Relaxed structures from a DFT study of the aqueous equilibrium [Au(OH)2(H2O)2]⁺ ⇌ [Au(OH)3(H2O)] + H⁺

They can include metastable forms and fragments. Learned potentials proposed many of the starting structures.

A dissolved species (1 Au, 6 H and 4 O atoms, charge +1, singlet), relaxed in B3LYP-D4 in a continuum of water:
11
pbc="F F F"
Au 0.136 -0.097 0.236
O -0.619 -0.253 2.026
O 1.824 0.609 0.901
O -1.632 -0.888 -0.54
O 0.913 -0.057 -1.698
H -0.529 0.62 2.449
H 1.802 0.54 1.872
H -2.378 -0.772 0.079
H -1.9 -0.463 -1.377
H 0.51 0.646 -2.244
H 1.874 0.116 -1.703

A dissolved species (1 Au, 6 H and 4 O atoms, charge +1, singlet), relaxed in B3LYP-D4 in a continuum of water:
11
pbc="F F F"
Au 0.218 -0.001 0.146
O 0.138 -0.653 -1.834
O 2.155 0.115 0.007
O 0.269 0.58 2.006
O -1.856 -0.186 0.241
H 0.344 1.551 1.982
H -2.313 0.394 -0.399
H -0.266 -1.539 -1.92
H 2.473 0.388 0.886
H 1.025 -0.72 -2.236
H -2.188 0.071 1.123

A dissolved species (1 Au, 6 H and 4 O atoms, charge +1, singlet), relaxed in B3LYP-D4 in a continuum of water:
11
pbc="F F F"
Au 0.081 0.27 -0.183
O 1.188 1.594 0.726
O -1.194 -1.028 -1.201
O 0.992 0.6 -1.87
O -0.962 -0.106 1.582
H -1.564 -1.733 -0.635
H 1.689 1.253 -1.677
H -0.8 -1.006 1.924
H 2.002 1.129 0.991
H -0.753 -1.479 -1.947
H -0.679 0.506 2.289

A dissolved species with 12 outer waters (1 Au, 30 H and 16 O atoms, charge +1, singlet), relaxed in B3LYP-D4 in a continuum of water:
47
pbc="F F F"
Au 0.39 -0.618 1.166
O -0.59 -0.901 2.85
O 1.805 0.375 2.117
O -1.136 -1.556 0.196
O 1.432 -0.414 -0.588
H -1.476 -0.484 2.736
H 1.592 0.376 3.079
H -1.789 -0.816 -0.037
H -0.89 -2.068 -0.667
H 0.837 -0.008 -1.342
H 2.234 0.204 -0.54
O 3.484 1.212 -0.626
H 4.02 1.109 -1.426
H 4.038 0.887 0.13
O 4.453 0.132 1.643
H 3.497 0.153 1.908
H 4.904 0.719 2.268
O -4.076 -0.256 -2.364
H -4.649 -1.008 -2.149
H -3.69 0.029 -1.501
O -3.135 0.292 2.602
H -3.856 -0.3 2.869
H -3.246 1.086 3.149
O -1.756 -0.956 -3.569
H -1.843 -0.971 -4.534
H -2.656 -0.736 -3.209
O -0.663 -2.871 -1.934
H -0.999 -2.266 -2.637
H 0.317 -2.913 -2.045
O 1.478 2.766 0.743
H 1.549 2.009 1.371
H 2.165 2.546 0.086
O -0.891 2.502 -0.585
H -1.214 3.392 -0.791
H -0.049 2.626 -0.068
O -2.705 0.498 -0.114
H -2.086 1.258 -0.242
H -2.986 0.535 0.829
O 0.875 0.273 4.767
H 0.22 -0.225 4.213
H 1.316 -0.4 5.307
O 0.091 0.704 -2.413
H -0.603 0.146 -2.842
H -0.378 1.405 -1.901
O 2.084 -2.84 -1.848
H 2.562 -2.651 -2.67
H 2.022 -1.977 -1.385

A dissolved species with 12 outer waters (1 Au, 30 H and 16 O atoms, charge +1, singlet), relaxed in B3LYP-D4 in a continuum of water:
47
pbc="F F F"
Au -0.011 -1.632 -1.239
O -1.121 -1.345 0.359
O 1.664 -1.581 -0.204
O -1.704 -1.61 -2.405
O 1.08 -2.011 -2.943
H -1.293 -0.363 0.362
H 1.498 -1.261 0.713
H -2.447 -2.033 -1.871
H -1.96 -0.619 -2.474
H 1.364 -1.112 -3.34
H 1.932 -2.479 -2.68
O -2.422 0.02 4.107
H -1.772 -0.622 3.712
H -3.191 -0.516 4.35
O 1.659 -0.28 2.292
H 2.55 -0.238 2.669
H 1.5 0.602 1.871
O -2.183 0.925 -2.39
H -1.978 1.162 -1.448
H -3.106 1.185 -2.533
O 2.695 0.769 -1.196
H 2.445 -0.121 -0.837
H 3.653 0.846 -1.069
O 1.643 4.524 1.591
H 1.264 5.179 0.982
H 2.583 4.761 1.645
O -2.968 2.042 2.357
H -2.823 1.297 2.996
H -3.921 2.041 2.177
O 3.199 -3.134 -1.837
H 4.052 -2.741 -2.08
H 2.91 -2.653 -1.029
O -3.357 -2.599 -0.597
H -4.184 -2.106 -0.483
H -2.701 -2.158 -0.003
O 1.135 1.936 0.792
H 1.359 2.862 1.044
H 1.724 1.692 0.042
O -0.606 -1.68 3.003
H 0.244 -1.188 2.988
H -0.831 -1.696 2.041
O -1.464 1.33 0.201
H -0.543 1.634 0.4
H -2.03 1.637 0.953
O 1.778 0.346 -3.728
H 2.487 0.371 -4.389
H 2.199 0.617 -2.872

A dissolved species with 12 outer waters (1 Au, 30 H and 16 O atoms, charge +1, singlet), relaxed in B3LYP-D4 in a continuum of water:
47
pbc="F F F"
Au -0.512 -1.004 -0.214
O -0.309 -2.31 1.24
O 1.123 -0.013 0.281
O -2.203 -2.026 -0.716
O -0.877 0.315 -1.736
H 0.54 -2.128 1.706
H 1.551 -0.479 1.041
H -2.976 -1.652 -0.165
H -2.424 -1.951 -1.71
H -0.996 1.268 -1.397
H -0.139 0.309 -2.43
O 4.378 2.477 -1.575
H 3.788 3.248 -1.581
H 4.892 2.575 -0.757
O -1.268 2.701 -0.803
H -0.898 3.4 -1.364
H -0.714 2.698 0.019
O -4.012 -1.115 0.894
H -3.428 -1.083 1.704
H -4.254 -0.194 0.712
O -2.248 -1.255 2.929
H -1.544 -1.7 2.4
H -1.855 -0.385 3.164
O 0.245 2.259 1.402
H 0.653 1.444 0.996
H 0.982 2.852 1.611
O 2.977 0.07 -1.726
H 2.348 0.044 -0.963
H 3.46 0.923 -1.641
O 1.157 -0.21 4.722
H 0.401 0.332 4.387
H 1.782 0.43 5.095
O 2.005 -1.41 2.455
H 1.78 -0.982 3.324
H 2.851 -1.866 2.574
O -0.147 -2.255 -4.183
H -0.049 -2.438 -5.129
H 0.338 -1.411 -4.027
O 1.028 0.142 -3.501
H 1.849 0.149 -2.923
H 1.12 0.87 -4.134
O -0.95 1.134 3.587
H -0.555 1.615 2.816
H -1.431 1.801 4.099
O -2.671 -1.989 -3.255
H -1.766 -2.06 -3.663
H -3.025 -1.141 -3.562
